Relaxed structures from a DFT study of the reaction SiF2* → SiF* + F* on Si-terminated C54-TiSi2(111) precovered with 17.6 Si per nm²

They can include metastable forms and reference structures, such as a clean host or a free molecule. Learned potentials proposed many of the starting structures, and made any amorphous part.

A slab (Si72Ti24), relaxed in rev-vdW-DF2 with the first 30 atoms held:
96
Lattice="11.8869 0 0 -3.2621 11.4608 0 0 0 25" pbc="T T F"
Si 0.07 2.651 6
Si 6.014 2.651 6
Si 2.945 6.471 6
Si 8.889 6.471 6
Si -0.123 10.292 6
Si 5.82 10.292 6
Si 3.042 1.896 6.934
Si 8.986 1.896 6.934
Si -0.026 5.716 6.934
Si 5.917 5.716 6.934
Si 2.849 9.536 6.934
Si 8.792 9.536 6.934
Ti 5.072 0.384 7.256
Ti 11.016 0.384 7.256
Ti 2.004 4.204 7.256
Ti 7.947 4.204 7.256
Ti -1.065 8.024 7.256
Ti 4.879 8.024 7.256
Ti -0.968 3.448 8.19
Ti 4.975 3.448 8.19
Ti 1.907 7.269 8.19
Ti 7.85 7.269 8.19
Ti -1.162 11.089 8.19
Ti 4.782 11.089 8.19
Si 1.062 1.936 8.512
Si 7.005 1.936 8.512
Si 3.937 5.757 8.512
Si 9.88 5.757 8.512
Si 0.868 9.577 8.512
Si 6.812 9.577 8.512
Si 3.995 1.207 9.417
Si 9.962 1.209 9.429
Si 0.934 5.026 9.434
Si 6.863 5.007 9.427
Si -2.118 8.845 9.417
Si 3.792 8.851 9.421
Si 2.916 3.448 9.726
Si 8.85 3.477 9.727
Si -0.145 7.28 9.718
Si 5.746 7.275 9.677
Si 2.699 11.117 9.699
Si 8.656 11.085 9.708
Si 5.884 2.66 10.619
Si 2.863 6.519 10.606
Si 8.845 6.489 10.621
Si -0.23 10.312 10.64
Si 5.714 10.315 10.631
Si -0.004 2.703 10.656
Ti 7.739 8.769 10.948
Ti 2.04 1.152 11.047
Ti 7.96 1.188 11.022
Ti 4.867 4.955 11.033
Ti 1.802 8.844 11.048
Ti -0.994 5.022 11.139
Ti 1.887 4.187 11.931
Ti 4.909 0.353 11.961
Ti 10.873 0.374 11.96
Ti 7.843 4.216 12.028
Si 6.797 6.528 11.967
Ti -1.178 8.005 11.954
Ti 4.761 7.979 11.992
Si 9.882 2.743 12.134
Si 0.996 6.62 12.149
Si -2.227 10.307 12.11
Si 3.745 10.384 12.069
Si 3.935 2.709 12.255
Si 0.875 1.963 13.023
Si 6.662 9.685 13.033
Si 6.703 1.952 13.052
Si 3.576 5.876 13.085
Si 0.556 9.647 13.21
Si 9.775 5.765 13.286
Si 8.506 8.069 13.257
Si 8.723 0.465 13.43
Si 5.607 4.149 13.539
Si 2.663 8.36 13.475
Si 2.702 0.393 13.704
Si 0.11 5.029 13.73
Si 7.375 5.813 14.278
Si -2.921 11.109 14.292
Si 10.742 1.601 14.494
Si 8.927 3.287 14.467
Si 3.873 10.386 14.529
Si 5.224 6.754 14.634
Si 3.25 3.324 14.657
Si 5.652 0.723 14.832
Si 1.368 6.799 14.821
Si 0.799 3.218 15.004
Si -1.821 7.668 15.135
Si 5.72 8.959 15.122
Si 6.678 2.885 15.371
Si 8.136 9.162 15.448
Si 0.222 8.811 15.489
Si 3.345 5.561 15.568
Si 9.256 5.418 15.708
Si 3.535 1.229 15.779
